Relaxed crystal structures

NaBeAs (P4/nmm), relaxed in r2SCAN:
{"group": "P4/nmm", "origin": 2, "cell": {"a": 3.888, "c": 6.832}, "sites": [["Be", "2a", 0.75, 0.25, 0], ["As", "2c", 0.25, 0.25, 0.1941], ["Na", "2c", 0.25, 0.25, 0.6498]]}
